Relaxed structures: Cu(111) on LiGaO2(100) (β-NaFeO2 structure)

The metal film is strained to fit the substrate, and the learned potential PET-MAD placed it. DFT then relaxed the substrate's upper half and the film's two nearest planes, with the rest of the film rigid.

The substrate's slab alone (16 Ga, 16 Li and 32 O atoms), relaxed in r2SCAN+rVV10:
64
Lattice="0 4.9863 0 -12.6627 0 0 0 0 28.2757" pbc="T T F"
O -8.732 0.642 5.5
O -2.401 0.642 5.5
Li -11.949 2.515 5.519
Li -8.672 2.503 5.521
Li -5.618 2.515 5.519
Li -2.34 2.503 5.521
O -11.889 0.669 5.578
O -5.557 0.669 5.578
Ga -10.302 0.051 6.17
Ga -3.971 0.051 6.17
O -7.142 3.185 6.207
O -0.811 3.185 6.207
O -10.323 3.185 6.326
O -3.992 3.185 6.326
Ga -7.151 4.982 6.258
Ga -0.82 4.982 6.258
Li -7.119 2.545 7.984
Li -0.788 2.545 7.984
O -7.202 0.578 8.069
O -0.87 0.578 8.069
O -10.231 0.679 8.064
O -3.9 0.679 8.064
Ga -10.301 2.577 8.057
Ga -3.97 2.577 8.057
O -8.775 3.165 8.901
O -2.443 3.165 8.901
Ga -8.699 0.029 8.968
Ga -2.368 0.029 8.968
Li -11.876 0.05 8.96
Li -5.544 0.05 8.96
O -11.798 3.073 9.004
O -5.466 3.073 9.004
O -8.693 0.573 10.733
O -2.362 0.573 10.733
O -11.948 0.689 10.805
O -5.617 0.689 10.805
Li -8.748 2.549 10.79
Li -2.416 2.549 10.79
Ga -11.867 2.551 10.773
Ga -5.535 2.551 10.773
O -7.088 3.177 11.549
O -0.756 3.177 11.549
Li -10.355 0.042 11.617
Ga -7.133 0.031 11.582
Li -4.023 0.042 11.617
Ga -0.802 0.031 11.582
O -10.376 3.065 11.724
O -4.045 3.065 11.724
O -7.254 0.595 13.367
O -0.922 0.595 13.367
O -10.329 0.683 13.565
O -3.998 0.683 13.565
Li -7.145 2.536 13.55
Li -0.814 2.536 13.55
Ga -10.49 2.56 13.556
Ga -4.158 2.56 13.556
Ga -8.788 4.877 13.963
Ga -2.456 4.877 13.963
O -8.848 3.138 14.248
O -2.517 3.138 14.248
O -11.953 3.127 14.342
O -5.622 3.127 14.342
Li -11.978 4.934 14.289
Li -5.646 4.934 14.289

The strained film alone (48 Cu atoms), relaxed in r2SCAN+rVV10:
48
Lattice="0 4.9863 0 -12.6627 0 0 0 0 28.2757" pbc="T T F"
Cu -9.288 1.145 16.474
Cu -5.067 1.145 16.474
Cu -0.847 1.145 16.474
Cu -11.399 2.392 16.474
Cu -7.178 2.392 16.474
Cu -2.957 2.392 16.474
Cu -9.288 3.638 16.474
Cu -5.067 3.638 16.474
Cu -0.847 3.638 16.474
Cu -11.399 4.885 16.474
Cu -7.178 4.885 16.474
Cu -2.957 4.885 16.474
Cu -12.087 1.145 18.548
Cu -7.867 1.145 18.548
Cu -3.646 1.145 18.548
Cu -9.977 2.391 18.548
Cu -5.756 2.391 18.548
Cu -1.535 2.391 18.548
Cu -12.087 3.638 18.548
Cu -7.867 3.638 18.548
Cu -3.646 3.638 18.548
Cu -9.977 4.884 18.548
Cu -5.756 4.884 18.548
Cu -1.535 4.884 18.548
Cu -10.666 1.145 20.627
Cu -6.445 1.145 20.627
Cu -2.224 1.145 20.627
Cu -8.556 2.392 20.627
Cu -4.335 2.392 20.627
Cu -0.114 2.392 20.627
Cu -10.666 3.638 20.627
Cu -6.445 3.638 20.627
Cu -2.224 3.638 20.627
Cu -8.556 4.885 20.627
Cu -4.335 4.885 20.627
Cu -0.114 4.885 20.627
Cu -9.259 1.145 22.683
Cu -5.038 1.145 22.683
Cu -0.817 1.145 22.683
Cu -11.37 2.392 22.683
Cu -7.149 2.392 22.683
Cu -2.928 2.392 22.683
Cu -9.259 3.638 22.683
Cu -5.038 3.638 22.683
Cu -0.817 3.638 22.683
Cu -11.37 4.885 22.683
Cu -7.149 4.885 22.683
Cu -2.928 4.885 22.683
